Relaxed structures from a DFT study of the aqueous cleavage of the Si-H bond of Si(SiH3)F2-H (a cluster model of silicon) by F⁻; 3 further explicit waters

They can include metastable forms and fragments. Learned potentials proposed many of the starting structures.

The reactants' complex (3 F, 10 H, 3 O and 2 Si atoms, charge -1, singlet), relaxed in B3LYP-D4 in a continuum of water:
18
pbc="F F F"
F 2.515 -1.449 1.141
Si 1.425 -0.993 0.006
F 2.003 -1.873 -1.26
Si -0.686 -1.836 0.506
H 1.741 0.394 -0.358
F -0.544 2.455 1.197
O -1.214 2.2 -1.222
O 0.594 0.381 2.074
O -0.387 -0.238 -2.108
H -1.096 -2.852 -0.5
H -0.659 -2.506 1.835
H -1.698 -0.755 0.539
H -2.18 2.265 -1.254
H -0.968 2.309 -0.243
H 0.152 1.229 1.738
H 1.41 0.671 2.507
H 0.277 -0.062 -2.791
H -0.685 0.66 -1.809

The products' complex (3 F, 10 H, 3 O and 2 Si atoms, charge -1, singlet), relaxed in B3LYP-D4 in a continuum of water:
18
pbc="F F F"
F -0.508 -2.517 1.968
Si 0.231 -1.514 0.878
F 1.63 -2.516 0.946
Si 0.044 -1.922 -1.43
H 1.42 1.497 -1.765
F -1.284 -0.597 0.821
O 1.073 -0.241 1.531
O 0.007 2.336 1.694
O -1.772 1.784 -0.353
H 1.372 -1.984 -2.105
H -0.611 -3.242 -1.669
H -0.77 -0.908 -2.157
H -0.606 2.31 0.921
H 0.614 0.626 1.605
H 0.714 2.946 1.433
H 1.455 1.271 -1.04
H -1.65 0.857 -0.05
H -1.358 1.814 -1.229

An intermediate (3 F, 10 H, 3 O and 2 Si atoms, charge -1, singlet), relaxed in B3LYP-D4 in a continuum of water:
18
pbc="F F F"
F -1.721 -0.862 1.013
Si -0.624 -1.921 0.338
F 0.565 -1.377 1.534
Si 0.692 -1.142 -1.452
H -0.594 -3.267 0.958
F -1.827 -2.438 -0.802
O 1.325 1.194 1.849
O 0.294 2.578 -0.277
O -2.316 1.611 -0.308
H -0.102 -0.247 -2.341
H 1.921 -0.403 -1.053
H 1.128 -2.295 -2.292
H 2.293 1.197 1.88
H 1.077 0.247 1.749
H 0.792 2.33 -1.071
H 0.72 2.075 0.461
H -1.396 1.963 -0.332
H -2.226 0.756 0.147

An intermediate (3 F, 10 H, 3 O and 2 Si atoms, charge -1, singlet), relaxed in B3LYP-D4 in a continuum of water:
18
pbc="F F F"
F -0.657 2.521 0.583
Si -0.147 1.159 -0.337
F -1.01 0.147 0.729
Si -1.868 1.288 -1.989
H 0.94 1.973 -0.988
F 0.55 -0.297 -1.054
O 1.345 0.924 1.156
O 0.622 -2.725 0.065
O 1.429 -1.479 2.358
H -2.487 -0.032 -2.345
H -3.034 2.162 -1.636
H -1.383 1.833 -3.301
H 0.755 -1.552 3.051
H 2.229 1.048 0.778
H -0.267 -3.11 0.089
H 0.516 -1.859 -0.393
H 1.098 -2.041 1.612
H 1.368 0.04 1.622

An intermediate (3 F, 10 H, 3 O and 2 Si atoms, charge -1, singlet), relaxed in B3LYP-D4 in a continuum of water:
18
pbc="F F F"
F -2.608 1.452 -0.747
Si -0.931 1.557 -0.259
F 0.785 1.698 0.217
Si -1.287 0.213 1.644
H -1.016 3.041 -0.241
F -0.279 -3.2 -0.606
O -0.419 0.809 -1.699
O 1.125 -1.408 -1.437
O 2.662 -0.213 0.486
H -1.324 1.057 2.876
H -2.563 -0.557 1.622
H -0.186 -0.771 1.85
H 0.557 -0.607 -1.586
H -1.16 0.594 -2.287
H 1.757 -1.113 -0.733
H 0.31 -2.443 -0.942
H 2.005 0.52 0.484
H 2.573 -0.626 1.359

A reactant or product on its own (2 F, 4 H and 2 Si atoms, singlet), relaxed in B3LYP-D4 in a continuum of water:
8
pbc="F F F"
F 0.744 1.172 1.769
Si -0.167 1.025 0.436
F 0.447 2.118 -0.592
Si 0.087 -1.126 -0.465
H -1.52 1.492 0.795
H -0.664 -1.192 -1.743
H 1.53 -1.375 -0.7
H -0.457 -2.113 0.5

A reactant or product on its own (3 F, 3 H and 2 Si atoms, singlet), relaxed in B3LYP-D4 in a continuum of water:
8
pbc="F F F"
F 1.771 1.424 -0.032
Si 0.214 1.066 0.1
F -0.516 1.972 -1.004
F -0.239 1.682 1.509
Si -0.243 -1.211 -0.113
H 0.232 -1.633 -1.451
H 0.488 -1.914 0.967
H -1.707 -1.386 0.023
